Relaxed surfaces of NbPd3 (I4/mmm)

Miller indices refer to the conventional cell with roughly a = 3.9 Å, c = 7.9 Å. A slab's termination, or an adsorbate's site, needn't be the most stable one. Unless it was free, the lattice is the bulk crystal's, which may come from another functional.

A (112) slab with H added as an adsorbate (HNb8Pd24), relaxed in RPBE with the first 16 atoms held:
33
Lattice="4.9382 5.597 0 -4.9382 5.597 0 0 0 21.6972" pbc="T T F"
Pd -0.014 2.799 6.062
Pd -2.427 4.185 6.134
Pd 2.511 4.185 6.134
Pd -2.427 7.009 6.134
Pd 2.511 7.009 6.134
Pd -0.014 8.396 6.062
Nb -4.929 5.597 6.352
Nb 0.009 5.597 6.352
Nb -1.56 2.799 8.307
Nb -1.56 8.396 8.307
Pd -1.599 5.597 8.44
Pd 3.34 5.597 8.44
Pd 0.882 1.403 8.464
Pd 0.882 4.194 8.464
Pd 0.882 7 8.464
Pd 0.882 9.791 8.464
Pd 1.813 2.799 10.719
Pd -0.706 6.993 10.732
Pd 1.771 8.396 10.737
Pd -0.706 9.798 10.732
Pd -0.704 1.403 10.753
Pd -0.704 4.194 10.753
Nb -3.206 5.607 10.898
Nb 1.732 5.587 10.898
Nb 0.193 8.396 12.846
Nb 0.195 2.799 12.89
Pd -2.34 4.197 13.076
Pd 2.598 4.204 13.066
Pd -4.744 5.576 13.114
Pd 0.194 5.618 13.114
Pd -2.34 6.99 13.066
Pd 2.598 6.997 13.076
H -1.383 2.799 14.046

A (112) slab with H added as an adsorbate (HNb8Pd24), relaxed in RPBE with the first 16 atoms held:
33
Lattice="4.9382 5.597 0 -4.9382 5.597 0 0 0 21.6972" pbc="T T F"
Pd -0.014 2.799 6.062
Pd -2.427 4.185 6.134
Pd 2.511 4.185 6.134
Pd -2.427 7.009 6.134
Pd 2.511 7.009 6.134
Pd -0.014 8.396 6.062
Nb -4.929 5.597 6.352
Nb 0.009 5.597 6.352
Nb -1.56 2.799 8.307
Nb -1.56 8.396 8.307
Pd -1.599 5.597 8.44
Pd 3.34 5.597 8.44
Pd 0.882 1.403 8.464
Pd 0.882 4.194 8.464
Pd 0.882 7 8.464
Pd 0.882 9.791 8.464
Pd -0.711 1.402 10.744
Pd 1.788 2.798 10.74
Pd -0.711 4.196 10.727
Pd -0.711 6.997 10.73
Pd 1.78 8.388 10.747
Pd -0.708 9.8 10.738
Nb -3.213 5.596 10.899
Nb 1.722 5.589 10.892
Nb 0.184 8.402 12.842
Nb 0.177 2.827 12.878
Pd -2.346 4.217 13.049
Pd 2.572 4.202 13.065
Pd 0.17 5.571 13.129
Pd -2.328 6.989 13.052
Pd 2.56 7.001 13.095
Pd -4.771 5.558 13.163
H -0.733 1.534 14.054

A (112) slab with H added as an adsorbate (HNb8Pd24), relaxed in RPBE with the first 16 atoms held:
33
Lattice="4.9382 5.597 0 -4.9382 5.597 0 0 0 21.6972" pbc="T T F"
Pd -0.014 2.799 6.062
Pd -2.427 4.185 6.134
Pd 2.511 4.185 6.134
Pd -2.427 7.009 6.134
Pd 2.511 7.009 6.134
Pd -0.014 8.396 6.062
Nb -4.929 5.597 6.352
Nb 0.009 5.597 6.352
Nb -1.56 2.799 8.307
Nb -1.56 8.396 8.307
Pd -1.599 5.597 8.44
Pd 3.34 5.597 8.44
Pd 0.882 1.403 8.464
Pd 0.882 4.194 8.464
Pd 0.882 7 8.464
Pd 0.882 9.791 8.464
Pd -0.703 1.394 10.736
Pd -0.708 4.2 10.735
Pd -0.708 6.994 10.735
Pd -0.703 9.8 10.736
Pd 1.774 2.794 10.763
Pd 1.774 8.4 10.763
Nb -3.214 5.597 10.854
Nb 1.74 5.597 10.887
Nb 0.147 2.83 12.839
Nb 0.147 8.364 12.839
Pd -2.338 4.209 13.068
Pd 2.604 4.206 13.061
Pd 0.199 5.597 13.126
Pd -2.338 6.985 13.068
Pd 2.604 6.988 13.061
Pd -4.764 5.597 13.151
H -3.176 5.597 14.039
